Relaxed structures from a DFT study of these cases:
- a Si vacancy near the interface of SiO2 on the polar faces of 4H-SiC
- a Si vacancy with added 4 H near the interface of SiO2 on the polar faces of 4H-SiC

They can include metastable forms and reference structures, such as a clean host or a free molecule. Learned potentials proposed many of the starting structures, and made any amorphous part.

A periodic cell (C91H12O63Si119), relaxed in HSE06:
285
Lattice="11.0972 0 0 -0.4268 11.089 0 -0.8096 0.6209 25.9901" pbc="T T T"
C 4.058 4.635 0.506
C 3.167 7.625 0.632
C 7.962 1.047 0.734
C 4.932 1.634 0.651
C 0.968 5.3 0.725
C 6.154 6.863 0.706
C 8.272 9.031 0.705
C 10.849 0.113 0.771
C 1.885 2.381 0.762
C 10.012 3.052 0.794
C 7.031 3.89 0.781
C 9.182 6.067 0.808
C 0.182 8.289 0.807
C 5.304 9.817 0.784
C 2.316 10.56 0.763
Si 3.626 2.898 1.234
Si 2.75 5.852 1.173
Si 5.734 5.129 1.295
Si 4.875 8.086 1.335
Si 1.894 8.819 1.347
Si 7.033 10.326 1.274
Si 1.458 0.662 1.383
Si 6.596 2.175 1.352
Si 0.605 3.579 1.388
Si 8.736 4.319 1.393
Si -0.227 6.584 1.437
Si 7.852 7.321 1.351
Si 9.98 9.499 1.378
Si 4.033 11.043 1.364
Si 9.632 1.365 1.501
C 2.75 5.842 3.123
C 6.594 2.15 3.235
C 3.62 2.898 3.158
C 5.726 5.111 3.194
C 7.875 7.319 3.232
C 4.877 8.072 3.216
C 1.905 8.805 3.232
C 7.034 10.312 3.19
C 4.034 11.035 3.241
C 1.467 0.668 3.259
C 9.601 1.388 3.333
C 0.618 3.608 3.263
C 8.735 4.356 3.263
C -0.222 6.57 3.288
C 9.999 9.521 3.256
Si 5.308 3.385 3.837
Si 2.341 4.124 3.816
Si 4.448 6.341 3.821
Si 1.497 7.071 3.846
Si 6.59 8.571 3.833
Si 6.17 0.428 3.857
Si 3.183 1.179 3.851
Si 0.21 1.895 3.918
Si 8.297 2.632 3.888
Si 10.445 4.843 3.889
Si 7.437 5.593 3.85
Si 9.582 7.804 3.883
Si 3.607 9.306 3.864
Si 0.617 10.027 3.875
Si 8.726 10.75 3.894
C 6.17 0.416 5.746
C 3.181 1.174 5.749
C 5.312 3.376 5.734
C 2.343 4.122 5.723
C 7.443 5.594 5.738
C 4.455 6.343 5.725
C 1.494 7.072 5.738
C 6.59 8.564 5.732
C 0.2 1.897 5.79
C 8.296 2.631 5.767
C 10.443 4.849 5.766
C 9.589 7.808 5.761
C 3.608 9.302 5.758
C 0.619 10.031 5.765
C 8.726 10.755 5.77
Si 5.73 5.104 6.347
Si 7.87 7.327 6.349
Si 1.481 0.668 6.396
Si 9.579 1.395 6.379
Si 6.585 2.134 6.371
Si 3.612 2.892 6.378
Si 0.641 3.627 6.373
Si 8.728 4.36 6.368
Si 2.761 5.839 6.369
Si -0.214 6.578 6.364
Si 4.886 8.066 6.376
Si 1.903 8.8 6.376
Si 10.01 9.532 6.392
Si 7.019 10.279 6.383
Si 4.034 11.03 6.377
C 0.645 3.626 8.249
C 8.733 4.357 8.246
C 5.729 5.101 8.222
C -0.208 6.583 8.24
C 7.873 7.332 8.218
C 1.48 0.671 8.285
C 9.579 1.392 8.25
C 6.582 2.122 8.253
C 3.613 2.888 8.276
C 2.756 5.835 8.258
C 4.889 8.065 8.29
C 1.899 8.803 8.258
C 10.009 9.537 8.275
C 7.022 10.285 8.266
C 4.029 11.031 8.266
Si 10.043 3.105 8.843
Si 6.994 3.851 8.829
Si 9.169 6.116 8.819
Si 7.88 0.917 8.91
Si 4.88 1.656 8.932
Si 1.911 2.402 8.917
Si 4.036 4.612 8.906
Si 1.053 5.342 8.902
Si 6.185 6.812 8.858
Si 3.164 7.561 8.885
Si 0.194 8.304 8.894
Si 8.293 9.045 8.895
Si 5.316 9.812 8.893
Si 2.333 10.523 8.906
Si -0.663 11.267 8.901
C 10.056 3.092 10.703
C 6.994 3.822 10.68
C 9.184 6.115 10.669
C 6.287 6.711 10.725
C 7.897 0.928 10.824
C 1.909 2.411 10.823
C 4.042 4.617 10.814
C 1.045 5.324 10.812
C 3.034 7.525 10.76
C 0.171 8.302 10.787
C 8.286 9.043 10.793
C 5.345 9.941 10.771
C 2.327 10.524 10.798
C -0.667 11.276 10.792
C 4.874 1.67 10.864
Si 8.738 4.351 11.086
H 5.551 7.386 11.131
H 5.125 8.943 11.114
H 3.994 7.813 11.155
Si 1.472 0.678 11.402
Si 9.595 1.431 11.449
Si 6.612 2.153 11.445
Si 5.787 5.051 11.389
Si 2.743 5.82 11.448
Si -0.248 6.557 11.391
Si 7.918 7.29 11.396
Si 1.86 8.81 11.421
Si 10.002 9.546 11.388
Si 7.043 10.3 11.449
Si 3.599 2.912 11.493
Si 0.6 3.615 11.451
Si 4.009 11.03 11.484
H 4.958 8.191 12.61
C 8.739 4.343 12.811
C 1.476 0.682 13.26
C 5.818 5.086 13.275
C -0.279 6.532 13.292
C 7.903 7.276 13.303
C 1.885 8.8 13.303
C 10.016 9.562 13.255
C 7.024 10.278 13.347
C 9.587 1.457 13.425
C 6.624 2.177 13.376
C 0.566 3.628 13.405
C 2.79 5.862 13.352
C 4.016 10.985 13.413
C 3.582 2.927 13.457
C 4.927 8.076 13.694
Si 10.196 4.793 13.838
Si 7.642 5.437 13.796
Si 9.61 7.818 13.848
Si 8.359 2.883 13.868
Si 1.426 7.071 13.894
Si 0.615 10.051 13.88
Si 8.74 10.782 13.933
Si 6.169 0.434 13.973
Si 3.158 1.156 13.961
Si 0.227 1.877 13.992
Si 5.35 3.409 13.959
Si 2.247 4.2 14.039
Si 4.551 6.28 13.971
Si 6.7 8.539 14.052
Si 3.527 9.246 14.125
C 8.725 4.404 15.128
H 1.276 7.127 15.343
O 9.602 7.961 15.479
O 0.653 10.223 15.523
O 6.06 0.453 15.589
O 2.947 1.032 15.59
O 5.514 3.587 15.594
O 4.761 6.091 15.591
O 8.784 10.532 15.566
O 0.431 1.664 15.654
O 1.994 4.485 15.655
O 7.075 8.575 15.663
O 3.225 9.005 15.732
Si 1.526 0.543 16.219
H 8.71 4.442 16.213
Si 8.575 9.026 16.155
Si 5.171 4.848 16.545
H 10.396 1.778 17.08
Si 2.395 5.114 17.102
O 2.446 6.729 17.111
Si 6.212 0.771 17.152
Si 3.037 8.242 17.163
O 7.453 1.785 17.329
O 3.86 4.512 17.425
O 4.887 1.5 17.748
O 6.256 5.225 17.671
O 8.837 8.967 17.722
O 4.514 8.202 17.803
O 1.232 11.469 17.817
O 10.022 1.565 17.944
O 6.044 10.429 17.873
O 2.029 9.047 18.138
O 1.49 4.569 18.326
Si 8.61 2.167 18.388
O 8.711 3.789 18.519
Si 5.57 9.082 18.636
O 8.946 6.492 18.719
Si 8.405 8.005 18.942
O 6.793 8.096 19.002
Si 1.458 10.315 18.963
Si 4.538 2.22 19.162
O 2.973 2.59 19.299
Si 5.867 5.032 19.272
O 5.454 3.49 19.476
Si 8.69 5.084 19.492
Si 1.87 3.703 19.657
H 4.827 5.952 19.722
O 0.045 10.056 19.684
O 8.181 1.464 19.78
O 4.865 9.546 20
O 7.216 5.238 20.141
O 0.515 3.006 20.201
O 2.505 10.653 20.173
O 4.958 1.147 20.281
O 9.034 8.602 20.29
O 9.783 4.864 20.653
Si 4.055 10.754 20.675
Si 10.075 9.702 20.841
O 2.423 4.661 20.871
Si 8.664 1.176 21.288
Si -0.523 3.607 21.3
O 9.231 10.986 21.34
O 9.525 2.476 21.743
O 1.052 6.704 21.763
O -0.243 9.02 22.087
O 7.335 0.951 22.204
Si 1.651 5.252 22.174
O 4.516 10.677 22.226
O 0.41 4.225 22.492
Si 0.194 7.637 22.768
Si 5.619 11.531 23.066
O 9.972 6.791 23.22
O 2.536 5.501 23.505
O 5.218 1.57 23.841
O 8.832 4.461 24.12
O 1.146 7.918 24.052
O 4.113 3.702 24.234
O 9.757 2.032 24.332
O 5.075 5.996 24.319
O 3.932 8.186 24.281
O 6.672 8.251 24.295
O 2.378 10.117 24.344
O 6.167 10.657 24.296
O -0.002 11.25 24.345
O 2.623 1.584 24.377
O 8.71 10.378 24.352
Si 9.59 5.876 24.486
Si 3.678 5.177 24.61
Si 4.075 2.206 24.758
Si 5.315 7.517 24.83
Si 2.438 8.564 24.775
Si 7.313 9.676 24.843
Si 1.497 11.323 24.913
Si 9.631 11.63 24.9
Si 8.796 3.122 25.062
O 7.446 2.144 25.349
O -0.099 5.667 25.305
O 8.551 6.761 25.367
H 0.993 3.011 25.659
H 6.252 4.5 25.677
H -0.645 8.865 25.703
H 4.464 10.448 25.682
